Relaxed structures: P4/nmm BiOBr(001) on P42/nmc ZrO2(001)

4 cells of BiOBr(001) on 5 of ZrO2(001), with [010] along [120]; the film is strained by +2.4% and +2.4% in the plane and −3.0% along its normal. The learned potential PET-MAD placed the film on the substrate, for up to three pairs of terminations. DFT then relaxed up to 6 Å on each side of the interface, with the rest of the substrate held and the rest of the film rigid, and the same atoms of each slab alone.

The interface (24 Bi, 24 Br, 94 O and 35 Zr atoms), relaxed in r2SCAN+rVV10:
177
Lattice="3.5958 7.1917 0 -7.1917 3.5958 0 0 0 56" pbc="T T F"
O -5.412 3.603 7.277
O -1.817 3.603 7.277
O 1.779 3.603 7.277
O -1.817 7.199 7.277
O 1.779 7.199 7.277
Zr -1.815 1.804 8.225
Zr -5.41 5.4 8.225
Zr -1.815 5.4 8.225
Zr 1.781 5.4 8.225
Zr -1.815 8.995 8.225
O -3.612 1.808 9.162
O -0.016 1.808 9.162
O -3.612 5.404 9.162
O -0.016 5.404 9.162
O -3.612 9 9.162
O -5.41 3.605 9.894
O -1.815 3.605 9.894
O 1.781 3.605 9.894
O -1.815 7.201 9.894
O 1.781 7.201 9.894
Zr -3.615 3.597 10.864
Zr -0.019 3.597 10.864
Zr -3.615 7.193 10.864
Zr -0.019 7.193 10.864
Zr 3.577 7.193 10.864
O -0.006 1.799 11.87
O -3.602 5.395 11.87
O -0.006 5.395 11.87
O -3.602 8.991 11.87
O -0.006 8.991 11.87
O -5.395 3.596 12.474
O -1.799 3.596 12.474
O 1.796 3.596 12.474
O -1.8 7.192 12.474
O 1.796 7.192 12.474
Zr -1.798 1.798 13.484
Zr -5.394 5.394 13.484
Zr -1.798 5.394 13.484
Zr 1.798 5.394 13.484
Zr -1.798 8.99 13.484
O -3.596 1.798 14.525
O 0 1.798 14.525
O -3.596 5.394 14.525
O 0 5.394 14.525
O -3.596 8.99 14.525
O -5.394 3.596 15.043
O -1.798 3.596 15.043
O 1.798 3.596 15.043
O -1.798 7.192 15.043
O 1.798 7.192 15.043
Zr 0 0 16.084
Zr -3.596 3.596 16.084
Zr 0 3.596 16.084
Zr -3.596 7.192 16.084
Zr 0 7.192 16.084
O -3.596 1.798 17.126
O 0 1.798 17.126
O -3.596 5.394 17.126
O 0 5.394 17.126
O -3.596 8.99 17.126
O -5.394 3.596 17.644
O -1.798 3.596 17.644
O 1.798 3.596 17.644
O -1.798 7.192 17.644
O 1.798 7.192 17.644
Zr -1.798 1.798 18.685
Zr -5.394 5.394 18.685
Zr -1.798 5.394 18.685
Zr 1.798 5.394 18.685
Zr -1.798 8.99 18.685
O -3.596 1.798 19.705
O -0.001 1.799 19.7
O -3.597 5.396 19.698
O 0 5.394 19.694
O -3.596 8.989 19.697
O -5.397 3.597 20.293
O -1.801 3.592 20.294
O 1.795 3.594 20.29
O -1.801 7.194 20.293
O 1.795 7.195 20.294
Zr -0.002 0.004 21.294
Zr -3.597 3.586 21.301
Zr -0.001 3.584 21.294
Zr -3.598 7.193 21.296
Zr -0.003 7.202 21.299
O -0.021 1.792 22.274
O -3.602 5.389 22.27
O -0.032 5.392 22.258
O -3.64 8.997 22.264
O -0.043 8.991 22.286
O -5.403 3.595 23.004
O -1.831 3.57 23.002
O 1.779 3.584 22.989
O -1.83 7.207 22.999
O 1.74 7.209 23.002
Zr -5.388 5.389 23.941
Zr -1.813 5.388 23.904
Zr 1.767 5.395 23.907
Zr -1.821 8.996 23.949
Zr -1.812 1.795 23.969
O -0.034 5.32 24.842
O -3.65 9.061 24.847
O 0.009 1.755 24.863
O -3.579 5.443 24.871
O -0.035 8.978 24.906
Br -1.3 2.77 27.555
Br -4.905 4.422 27.556
Br 0.669 6.362 27.619
Br -2.931 8.002 27.616
Bi 1.479 3.596 29.115
Bi -2.119 5.398 29.106
Bi 3.296 7.189 29.094
Bi -0.299 8.984 29.081
O 0.579 1.808 30.291
O -3.019 3.602 30.306
O -0.303 4.491 30.295
O 2.39 5.375 30.296
O -3.924 6.28 30.294
O -1.205 7.177 30.309
O 1.496 8.101 30.306
O -2.119 9.884 30.307
Bi -1.213 2.687 31.509
Bi -4.8 4.487 31.508
Bi 0.58 6.293 31.502
Bi -3.008 8.101 31.503
Br 1.485 3.592 33.001
Br -2.111 5.39 33.001
Br 3.283 7.188 33.001
Br -0.313 8.986 33.001
Br -1.212 2.693 35.476
Br -4.808 4.491 35.476
Br 0.586 6.289 35.476
Br -3.01 8.087 35.476
Bi 1.485 3.592 36.977
Bi -2.111 5.39 36.977
Bi 3.283 7.188 36.977
Bi -0.313 8.986 36.977
O 0.586 1.794 38.188
O -3.01 3.592 38.188
O -0.313 4.491 38.188
O 2.384 5.39 38.188
O -3.909 6.289 38.188
O -1.212 7.188 38.188
O 1.485 8.087 38.188
O -2.111 9.885 38.188
Bi -1.212 2.693 39.398
Bi -4.808 4.491 39.398
Bi 0.586 6.289 39.398
Bi -3.01 8.087 39.398
Br 1.485 3.592 40.899
Br -2.111 5.39 40.899
Br 3.283 7.188 40.899
Br -0.313 8.986 40.899
Br -1.212 2.693 43.374
Br -4.808 4.491 43.374
Br 0.586 6.289 43.374
Br -3.01 8.087 43.374
Bi 1.472 3.6 44.869
Bi -2.124 5.398 44.869
Bi 3.269 7.196 44.869
Bi -0.326 8.994 44.869
O 0.581 1.797 46.075
O -3.015 3.595 46.075
O -0.318 4.495 46.079
O 2.379 5.393 46.075
O -3.914 6.293 46.079
O -1.217 7.191 46.075
O 1.48 8.091 46.079
O -2.116 9.889 46.079
Bi -1.224 2.694 47.28
Bi -4.82 4.492 47.28
Bi 0.574 6.29 47.28
Bi -3.022 8.088 47.28
Br 1.489 3.6 48.822
Br -2.107 5.398 48.822
Br 3.287 7.196 48.822
Br -0.309 8.994 48.822

The strained slab of P4/nmm BiOBr(001) alone (24 Bi, 24 Br and 24 O atoms), relaxed in r2SCAN+rVV10:
72
Lattice="3.5958 7.1917 0 -7.1917 3.5958 0 0 0 34.56" pbc="T T F"
Br -1.21 2.693 6.646
Br -4.806 4.491 6.646
Br 0.588 6.288 6.646
Br -3.008 8.086 6.643
Bi 1.471 3.597 8.191
Bi -2.123 5.395 8.191
Bi 3.269 7.191 8.191
Bi -0.326 8.99 8.191
O 0.58 1.796 9.392
O -3.015 3.595 9.392
O -0.32 4.491 9.395
O 2.381 5.391 9.392
O -3.915 6.29 9.394
O -1.217 7.19 9.393
O 1.478 8.088 9.393
O -2.119 9.885 9.395
Bi -1.223 2.701 10.6
Bi -4.819 4.5 10.6
Bi 0.577 6.298 10.599
Bi -3.02 8.095 10.602
Br 1.482 3.585 12.095
Br -2.114 5.383 12.095
Br 3.28 7.181 12.095
Br -0.316 8.979 12.095
Br -1.215 2.686 14.57
Br -4.811 4.484 14.57
Br 0.583 6.282 14.57
Br -3.013 8.08 14.57
Bi 1.482 3.585 16.071
Bi -2.114 5.383 16.071
Bi 3.28 7.181 16.071
Bi -0.316 8.979 16.071
O 0.583 1.787 17.282
O -3.013 3.585 17.282
O -0.316 4.484 17.282
O 2.381 5.383 17.282
O -3.912 6.282 17.282
O -1.215 7.181 17.282
O 1.482 8.08 17.282
O -2.114 9.878 17.282
Bi -1.215 2.686 18.492
Bi -4.811 4.484 18.492
Bi 0.583 6.282 18.492
Bi -3.013 8.08 18.492
Br 1.482 3.585 19.993
Br -2.114 5.383 19.993
Br 3.28 7.181 19.993
Br -0.316 8.979 19.993
Br -1.215 2.686 22.469
Br -4.811 4.484 22.469
Br 0.583 6.282 22.469
Br -3.013 8.08 22.469
Bi 1.469 3.594 23.963
Bi -2.127 5.391 23.963
Bi 3.267 7.189 23.963
Bi -0.329 8.987 23.963
O 0.578 1.79 25.169
O -3.018 3.588 25.169
O -0.32 4.488 25.173
O 2.376 5.386 25.169
O -3.916 6.286 25.173
O -1.22 7.184 25.169
O 1.478 8.084 25.173
O -2.118 9.882 25.173
Bi -1.227 2.687 26.374
Bi -4.822 4.485 26.374
Bi 0.571 6.283 26.374
Bi -3.024 8.081 26.374
Br 1.486 3.594 27.917
Br -2.11 5.391 27.917
Br 3.284 7.189 27.917
Br -0.312 8.987 27.917
